Relaxed structures: In0.3125Al0.3125Ga0.375As0.625Sb0.375/In0.875Al0.125As on InAs(001)

Each layer is strained to the substrate's lattice, and an alloy is one quasirandom cell.

Bulk In0.3125Al0.3125Ga0.375As0.625Sb0.375, strained in its (001) plane (5 Al, 10 As, 6 Ga, 5 In and 6 Sb atoms), relaxed in r2SCAN+rVV10:
32
Lattice="8.6069 0 0 0 8.6069 0 0 0 11.6725" pbc="T T T"
Ga 4.309 4.253 0.549
Al 8.596 4.252 0.546
Al 4.407 0.053 0.62
Al 8.488 0.058 0.655
Sb 2.174 0.087 2.081
As 6.418 0.106 2.055
Sb 2.186 4.218 2.068
Sb 6.419 4.218 2.071
Al 6.325 2.043 3.586
In 6.348 6.562 3.601
Ga 2.282 2.157 3.692
In 2.279 6.449 3.731
Sb 8.584 2.195 5.007
As 4.34 2.118 5.115
Sb 8.571 6.397 5.249
As 4.36 6.49 5.336
Ga 4.406 4.245 6.534
Ga 4.321 0.065 6.633
Ga 8.487 4.216 6.66
In 0.013 0.079 6.781
Sb 2.168 4.206 8.015
As 6.421 4.185 8.022
As 2.294 0.112 8.104
As 6.335 0.108 8.101
Ga 6.408 2.158 9.477
In 6.418 6.436 9.476
Al 2.189 2.061 9.58
In 2.179 6.54 9.574
As 8.572 2.117 10.844
As 4.331 2.139 10.88
As 8.57 6.488 11.044
As 4.332 6.471 11.072

A superlattice of the two layers (12 Al, 37 As, 8 Ga, 28 In and 11 Sb atoms), relaxed in r2SCAN:
96
Lattice="8.6069 0 0 0 8.6069 0 0 0 35.428" pbc="T T T"
Al 4.377 0.034 0.633
Ga 4.302 4.282 0.563
Al 8.602 4.284 0.63
Al 8.514 0.043 0.679
As 6.413 0.098 2.044
Sb 2.175 0.072 2.122
Sb 2.203 4.24 2.111
Sb 6.401 4.234 2.101
Al 6.32 2.038 3.58
In 6.342 6.577 3.623
Ga 2.293 2.161 3.7
In 2.286 6.452 3.783
Sb 8.584 2.192 4.997
As 4.346 2.116 5.122
Sb 8.564 6.394 5.266
As 4.368 6.494 5.366
Ga 4.411 4.242 6.546
Ga 4.323 0.07 6.642
Ga 8.483 4.204 6.657
In 0.013 0.084 6.78
Sb 2.164 4.202 8.013
As 6.426 4.182 8.023
As 2.293 0.114 8.1
As 6.339 0.109 8.096
Ga 6.411 2.153 9.466
In 6.423 6.439 9.465
Al 2.187 2.058 9.571
In 2.179 6.541 9.565
As 8.57 2.106 10.825
As 4.335 2.138 10.856
As 8.569 6.498 11.032
As 4.338 6.469 11.055
Ga 4.309 4.246 12.197
Al 8.593 4.247 12.168
Al 4.419 0.057 12.262
Al 8.479 0.062 12.326
Sb 2.191 0.1 13.706
As 6.402 0.112 13.734
Sb 2.166 4.207 13.684
Sb 6.436 4.202 13.697
In 6.35 6.528 15.236
Al 6.326 2.069 15.258
Ga 2.282 2.163 15.321
In 2.275 6.445 15.316
Sb 8.602 2.132 16.659
As 4.323 2.231 16.755
Sb 8.595 6.474 16.849
As 4.333 6.362 16.926
In 4.298 0.036 18.294
Al 4.32 4.263 18.269
In 8.591 4.241 18.439
In 0.014 0.061 18.483
As 2.294 4.26 19.75
As 6.309 4.265 19.771
As 2.206 0.033 19.896
As 6.409 0.027 19.871
In 2.194 6.417 21.298
In 6.414 6.428 21.297
In 2.204 2.184 21.402
In 6.408 2.171 21.373
As 8.605 6.438 22.773
As 8.591 2.161 22.853
As 4.305 6.447 22.854
As 4.325 2.154 22.95
In 8.579 4.33 24.349
In 4.33 4.335 24.398
In 4.326 8.57 24.396
In 8.581 8.574 24.351
As 2.14 4.307 25.828
As 6.465 4.41 25.928
As 2.149 8.601 25.857
As 6.452 8.498 25.954
In 2.172 2.168 27.342
In 6.436 2.168 27.346
In 2.168 6.438 27.347
Al 6.44 6.434 27.348
As 8.505 6.449 28.706
As 0.002 2.156 28.809
As 4.403 6.351 28.796
As 4.302 2.255 28.9
In 8.583 8.575 30.244
Al 4.315 4.332 30.268
In 8.597 4.335 30.265
In 4.323 8.578 30.257
As 2.248 4.344 31.676
As 6.357 4.323 31.679
As 2.141 8.578 31.724
As 6.462 8.595 31.772
In 2.156 2.158 33.183
In 6.446 2.181 33.202
In 6.447 6.434 33.258
In 2.156 6.461 33.274
As 4.302 2.138 34.711
As 8.602 2.162 34.736
As 4.312 6.479 34.79
As 8.593 6.465 34.819
